Relaxed structures from a DFT study of N on O's site in amorphous In-Ga-Zn oxide (In:Ga:Zn = 1:3:2)

They can include metastable forms and reference structures, such as a clean host or a free molecule. Learned potentials proposed many of the starting structures, and made any amorphous part.

A periodic cell (Ga36In12NO95Zn24, charge -1), relaxed in r2SCAN:
168
Lattice="12.8171 0 0 0 12.8171 0 0 0 12.8171" pbc="T T T"
O 12.727 0.426 0.01
O 9.58 11.782 0
Ga 3.259 10.214 0.111
O 12.538 10.748 0.446
O 2.831 11.984 0.367
O 4.911 9.442 0.517
Ga -0.001 5.136 0.648
Ga 2.883 5.07 0.729
O 11.712 6.611 0.658
O 6.329 7.046 0.769
Ga 9.72 0.554 0.945
O 12.561 3.276 0.931
Zn 4.461 7.58 0.89
In 0.29 8.838 1.132
O 5.879 12.223 1.061
Ga 4.339 2.702 1.226
Ga 9.367 9.068 1.166
Zn 7.74 3.312 1.642
O 2.361 9.446 1.562
Zn 6.238 10.323 1.555
O 8.288 1.303 1.732
O 1.421 5.441 1.743
O 8.998 7.292 1.665
Ga 12.535 12.138 1.714
O 4.276 4.494 1.774
Zn 2.677 0.084 2.045
O 11.034 9.099 2.007
O 8.11 10.091 2.008
Ga 6.617 0.691 2.106
O 6.015 2.477 2.31
Ga 7.296 7.004 2.324
O 10.802 12.636 2.278
O 3.412 1.76 2.505
Ga 0.088 2.385 2.542
O 0.751 0.664 2.562
O 3.843 6.983 2.583
In 10.915 6.952 2.604
O 8.834 4.283 2.924
O 11.674 5.058 2.929
O 0.436 7.752 2.906
O 6.516 5.483 3.088
O 4.984 10.381 3.107
Ga 3.157 10.138 3.167
O 11.179 2.237 3.279
Ga 2.228 7.429 3.349
O 0.093 11.015 3.251
Ga 4.608 5.463 3.436
Ga 10.475 3.889 3.603
Zn 0.648 5.186 3.657
O 2.714 11.838 3.68
O 6.013 0.384 3.823
O 7.256 8.154 3.786
O 0.945 3.285 3.862
Ga 8.216 9.736 3.86
Ga 10.842 0.539 4.013
In 11.513 9.672 4.052
Ga 5.684 2.179 4.335
Ga 7.651 4.683 4.325
In 2.735 2.482 4.385
O 2.291 5.902 4.424
O 10.518 7.768 4.422
O 2.632 8.902 4.38
Ga 5.535 11.508 4.435
O 4.456 3.676 4.517
Ga 0.986 12.167 4.523
O 9.71 10.531 4.607
O 7.212 10.93 4.801
O 7.243 2.985 4.967
O 9.366 0.69 5.06
O 12.153 0.066 5.19
O 4.878 6.244 5.152
O 1.874 0.931 5.392
O 10.11 4.1 5.391
Zn 6.456 7.354 5.356
O 0.012 5.813 5.726
O 7.696 5.817 5.726
O 4.732 1.406 5.947
Zn 11.64 7.409 5.904
O 12.443 9.198 5.902
Zn 1.628 9.29 5.97
O 4.697 11.218 6.024
In 8.668 11.806 6.075
In 8.957 2.402 6.165
Ga 1.803 6.025 6.197
O 1.446 11.216 6.175
In 3.189 12.524 6.434
In 4.67 4.806 6.561
Zn 12.697 1.051 6.818
In 11.663 4.519 6.829
O 2.566 4.439 6.871
O 2.164 7.639 6.996
O 6.423 8.323 6.997
Zn 8.942 5.659 7.093
O 7.691 1.04 7.245
Zn 5.677 10.071 7.207
Ga 5.909 1.711 7.323
O 11.363 2.461 7.251
Zn 12.236 10.591 7.314
O 10.686 6.523 7.434
O 5.876 3.551 7.609
O 7.447 10.865 7.551
O 10.256 11.185 7.58
O 9.082 3.662 7.857
O 1.38 1.714 8.019
O 4.598 6.292 8.248
Ga 1.701 3.506 8.286
O 12.528 12.428 8.334
Ga 3.326 7.747 8.423
O 0.168 4.53 8.463
O 3.092 12.291 8.513
O 4.051 9.468 8.561
Ga 8.837 10.299 8.583
In 6.468 7.215 8.66
O 12.287 9.08 8.714
O 7.95 5.796 8.838
Ga 10.976 7.827 8.831
Ga 10.416 2.746 8.857
Zn 7.25 3.956 8.887
O 5.678 1.071 9.012
Ga 1.373 0.111 9.108
O 9.236 8.581 9.143
Ga 10.754 12.188 9.27
In 7.792 0.623 9.446
O 10.068 1.102 9.457
Zn 4.05 0.708 9.824
O 2.789 3.735 9.769
O 2.587 6.826 9.837
Ga 3.389 10.739 9.842
N 8.919 11.621 9.887
Zn 3.956 5.319 10.004
Zn 9.489 5.619 10.029
O 7.705 2.643 10.227
O 11.245 6.615 10.197
O 10.456 3.932 10.313
Zn 12.4 4.796 10.308
Zn 0.262 9.782 10.347
O 1.58 11.269 10.286
O 6.377 7.692 10.638
O 11.657 11.184 10.585
O 2.271 1.038 10.66
O 5.631 4.75 10.781
O 4.598 11.894 10.862
O 0.17 2.846 10.979
Zn 8.341 8.48 10.986
Ga 2.023 2.838 11.201
O 3.467 9.469 11.238
Zn 6.205 2.993 11.478
Ga 1.768 7.04 11.452
Zn 5.487 9.203 11.457
O 7.197 0.214 11.554
Zn 9.085 3.029 11.583
O 8.837 6.636 11.56
Ga 8.18 11.474 11.582
O 0.753 5.453 11.752
O 0.701 8.492 11.852
O 7.318 9.905 11.876
Zn 1.426 12.447 11.927
In 6.905 5.915 11.974
Zn 10.731 7.202 11.986
Ga 5.475 0.01 12.185
O 10.083 9.123 12.247
Ga 11.021 10.79 12.204
Ga 12.097 2.076 12.366
O 5.059 1.821 12.503
O 3.245 6.558 12.518
O 10.275 1.902 12.608
O 7.655 3.956 12.654
O 2.821 3.356 12.77

A periodic cell (Ga36In12NO95Zn24, charge -1), relaxed in HSE06:
168
Lattice="12.8171 0 0 0 12.8171 0 0 0 12.8171" pbc="T T T"
O 12.724 0.423 0.007
Ga 3.283 10.225 0.108
O 2.825 11.98 0.353
O 4.922 9.436 0.513
O 12.519 10.761 0.459
Ga 0 5.112 0.635
O 11.646 6.511 0.65
Ga 2.882 5.065 0.735
O 6.335 7.035 0.781
Ga 9.707 0.552 0.944
O 12.546 3.263 0.939
Zn 4.467 7.576 0.907
O 5.885 12.235 1.045
In 0.326 8.888 1.144
Ga 4.346 2.704 1.212
Ga 9.383 9.05 1.179
Zn 6.24 10.34 1.547
Zn 7.742 3.309 1.642
O 2.386 9.462 1.558
O 8.275 1.296 1.725
O 1.412 5.397 1.739
O 9.006 7.289 1.693
Ga 12.516 12.149 1.721
O 4.271 4.486 1.777
Zn 2.659 0.075 2.03
O 11.057 9.079 2
O 8.116 10.071 1.999
Ga 6.6 0.705 2.1
O 6.012 2.483 2.311
Ga 7.302 7.004 2.333
O 10.79 12.655 2.285
O 3.404 1.752 2.459
Ga 0.078 2.385 2.546
O 0.739 0.666 2.554
In 10.943 6.94 2.589
O 3.845 6.961 2.593
O 8.837 4.263 2.936
O 0.468 7.74 2.853
O 11.675 5.06 2.98
O 6.527 5.478 3.087
O 4.993 10.393 3.108
Ga 3.173 10.134 3.167
O 11.181 2.244 3.296
O 0.066 11.025 3.262
Ga 4.627 5.445 3.431
Ga 2.238 7.423 3.355
Ga 10.475 3.891 3.622
Zn 0.665 5.166 3.657
O 2.697 11.823 3.651
O 5.986 0.393 3.807
O 7.243 8.159 3.787
Ga 8.201 9.735 3.847
O 0.96 3.268 3.853
Ga 10.853 0.553 4.023
In 11.509 9.663 4.049
In 2.74 2.45 4.327
Ga 7.656 4.675 4.324
Ga 5.69 2.174 4.36
O 2.272 5.919 4.446
O 10.56 7.76 4.398
O 2.635 8.901 4.37
Ga 5.544 11.518 4.433
O 4.441 3.644 4.518
Ga 0.996 12.165 4.528
O 9.705 10.492 4.609
O 7.233 10.972 4.762
O 7.247 2.984 4.976
O 9.393 0.68 5.099
O 12.177 0.094 5.187
O 4.897 6.196 5.151
O 1.931 0.915 5.364
O 10.112 4.075 5.407
Zn 6.46 7.336 5.364
O 7.736 5.831 5.694
O 0.006 5.803 5.756
Zn 11.645 7.405 5.902
O 12.446 9.203 5.894
O 4.77 1.385 5.966
Zn 1.632 9.293 5.963
O 4.705 11.214 6.012
In 8.699 11.776 6.057
In 8.954 2.399 6.175
Ga 1.786 6.032 6.214
O 1.467 11.221 6.167
In 3.205 12.517 6.431
In 4.636 4.792 6.567
Zn 12.661 1.048 6.844
In 11.652 4.52 6.84
O 2.556 4.46 6.895
O 2.161 7.643 7.006
O 6.393 8.298 7.013
Zn 8.941 5.668 7.09
Zn 5.682 10.061 7.2
O 7.698 1.071 7.276
Ga 5.919 1.721 7.343
O 11.357 2.476 7.273
Zn 12.225 10.573 7.325
O 10.684 6.533 7.436
O 7.475 10.838 7.505
O 5.868 3.565 7.601
O 10.263 11.187 7.581
O 9.087 3.669 7.855
O 1.369 1.716 8.005
Ga 1.685 3.504 8.285
O 4.578 6.291 8.252
O 12.525 12.427 8.347
Ga 3.315 7.753 8.434
O 0.154 4.52 8.466
O 3.091 12.301 8.502
O 4.038 9.473 8.568
Ga 8.842 10.31 8.575
In 6.441 7.192 8.666
O 12.291 9.07 8.719
O 7.94 5.803 8.825
Ga 10.972 7.832 8.835
Ga 10.406 2.752 8.868
Zn 7.265 3.952 8.864
O 5.685 1.098 9.033
Ga 1.376 0.117 9.095
O 9.248 8.602 9.144
Ga 10.75 12.192 9.278
In 7.802 0.646 9.452
O 10.078 1.108 9.468
Zn 4.045 0.709 9.813
O 2.771 3.736 9.763
Ga 3.386 10.748 9.843
O 2.591 6.849 9.861
N 8.909 11.64 9.866
Zn 3.941 5.317 10.004
Zn 9.479 5.631 10.024
O 7.717 2.659 10.226
O 11.229 6.623 10.198
O 10.446 3.941 10.313
Zn 12.392 4.804 10.308
O 1.58 11.274 10.272
Zn 0.26 9.787 10.352
O 2.254 1.047 10.643
O 6.374 7.692 10.628
O 11.636 11.168 10.588
O 5.618 4.774 10.807
O 4.591 11.912 10.861
O 0.164 2.855 11.002
Zn 8.335 8.481 10.974
Ga 2.014 2.844 11.198
O 3.477 9.489 11.24
Zn 5.491 9.208 11.447
O 7.203 0.216 11.543
Zn 6.214 3.015 11.471
Ga 1.763 7.043 11.471
Zn 9.09 3.045 11.594
O 8.815 6.639 11.555
Ga 8.185 11.482 11.565
O 0.749 5.46 11.75
O 7.316 9.92 11.838
O 0.696 8.493 11.877
Zn 1.43 12.459 11.916
In 6.9 5.922 11.981
Zn 10.713 7.192 11.993
Ga 5.487 0.024 12.172
Ga 11.011 10.783 12.21
O 10.078 9.12 12.26
Ga 12.09 2.068 12.373
O 5.074 1.831 12.496
O 3.228 6.566 12.547
O 10.271 1.897 12.613
O 7.658 3.97 12.656
O 2.832 3.367 12.751
O 9.577 11.788 12.807
